Relaxed surfaces of Tm3S4 (Cmmm)

Miller indices refer to the conventional cell with roughly a = 7.7 Å, b = 10.7 Å, c = 3.9 Å. A slab's termination, or an adsorbate's site, needn't be the most stable one. Unless it was free, the lattice is the bulk crystal's, which may come from another functional.

A (010) slab (24 S and 18 Tm atoms), relaxed in r2SCAN:
42
Lattice="3.8514 0 0 0 15.3826 0 0 0 31.351" pbc="T T F"
S 1.926 5.916 7.631
Tm 0 7.729 7.673
S 1.926 9.542 7.68
S 0 15.376 10.018
S 0 3.736 10.236
Tm 1.926 5.719 10.225
S 0 7.695 10.319
Tm 1.926 9.669 10.28
S 0 11.65 10.307
Tm 1.926 1.837 10.469
Tm 1.926 13.549 10.528
S 1.926 5.672 12.917
S 1.926 1.918 12.997
Tm 0 3.828 12.992
S 1.926 9.711 12.982
Tm 0 11.551 13.059
S 1.926 13.459 13.063
Tm 1.926 5.76 15.591
S 0 7.687 15.606
S 0 0.004 15.679
Tm 1.926 1.923 15.675
S 0 3.842 15.671
Tm 1.926 9.614 15.675
S 0 11.541 15.745
Tm 1.926 13.468 15.76
S 1.926 5.769 18.288
Tm 0 7.677 18.292
Tm 0 0.017 18.359
S 1.926 1.928 18.353
S 1.926 9.517 18.369
S 1.926 13.556 18.433
Tm 1.926 5.679 20.823
Tm 1.926 2.009 20.882
S 0 7.578 21.044
S 0 11.533 21.032
S 0 0.109 21.115
Tm 1.926 9.559 21.071
Tm 1.926 13.509 21.126
S 0 3.852 21.333
S 1.926 9.686 23.671
Tm 0 11.499 23.678
S 1.926 13.312 23.72
